Relaxed structures: Fm-3m Na2O(110) on Fm-3m Li2S(110)

1 cell of Na2O(110) on 1 of Li2S(110), with [1-10] along [1-10]; the film is strained by +3.6% and +3.6% in the plane and −2.0% along its normal. The learned potential PET-MAD placed the film on the substrate, for up to three pairs of terminations. DFT then relaxed up to 6 Å on each side of the interface, with the rest of the substrate held and the rest of the film rigid, and the same atoms of each slab alone.

The interface (18 Li, 20 Na, 10 O and 9 S atoms), relaxed in r2SCAN+rVV10:
57
Lattice="4.0021 0 0 0 5.6598 0 0 0 48" pbc="T T F"
S 0.004 0 6.574
Li 2.003 1.264 6.644
Li 2.004 4.395 6.638
Li 0.001 1.399 8.546
S 2.002 2.831 8.504
Li 0 4.262 8.547
Li 2.001 1.413 10.535
Li 2.003 4.248 10.534
S 0.001 0 10.552
Li 0 1.415 12.526
S 2.001 2.83 12.526
Li 0 4.245 12.526
S 0 0 14.527
Li 2.001 1.415 14.527
Li 2.001 4.245 14.527
Li 0 1.415 16.528
S 2.001 2.83 16.528
Li 0 4.245 16.528
S 0 0 18.517
Li 2.001 1.413 18.529
Li 2.001 4.247 18.529
Li 4.002 1.416 20.506
Li 4.002 4.245 20.507
S 2.001 2.83 20.555
S 4.001 0.001 22.441
Li 2 1.535 22.639
Li 2 4.121 22.644
O 2 2.833 24.378
Na 4.001 1.514 24.54
Na 4.001 4.154 24.543
Na 2 1.389 26.347
Na 2 4.274 26.348
O 4.001 0.003 26.4
O 2 2.833 28.246
Na 4.001 1.425 28.262
Na 4.001 4.242 28.262
O 4 0.003 30.157
Na 2 1.413 30.156
Na 2 4.253 30.157
Na 4.001 1.423 32.049
O 1.999 2.833 32.049
Na 4.001 4.243 32.048
O 4 0.003 33.941
Na 2 1.413 33.94
Na 2 4.253 33.941
Na 4.001 1.423 35.833
O 1.999 2.833 35.832
Na 4.001 4.243 35.832
O 0 0.003 37.693
Na 2 1.406 37.714
Na 1.999 4.26 37.714
Na 4.001 1.433 39.586
Na 4.001 4.233 39.585
O 1.999 2.833 39.679
O 0.001 0.003 41.357
Na 2.001 1.283 41.508
Na 2.004 4.38 41.507

The strained slab of Fm-3m Na2O(110) alone (20 Na and 10 O atoms), relaxed in r2SCAN+rVV10:
30
Lattice="4.0021 0 0 0 5.6598 0 0 0 30.24" pbc="T T F"
Na 0.001 1.548 6.607
Na 4.001 4.111 6.607
O 2 2.831 6.758
O 3.999 0.002 8.435
Na 2 1.402 8.53
Na 1.999 4.261 8.528
Na 3.999 1.427 10.4
O 2 2.831 10.422
Na 3.999 4.234 10.401
O 3.999 0.001 12.282
Na 1.999 1.411 12.282
Na 1.999 4.251 12.282
Na 4 1.421 14.174
O 1.998 2.83 14.174
Na 4 4.241 14.174
O 3.999 0.001 16.066
Na 1.999 1.411 16.066
Na 1.999 4.251 16.066
Na 4 1.421 17.958
O 1.998 2.83 17.958
Na 4 4.241 17.957
O 4.001 0.001 19.818
Na 1.999 1.404 19.839
Na 1.998 4.257 19.84
Na 4 1.43 21.711
Na 4 4.231 21.71
O 1.998 2.831 21.805
O 4.002 0.001 23.482
Na 2 1.281 23.633
Na 2.003 4.378 23.633
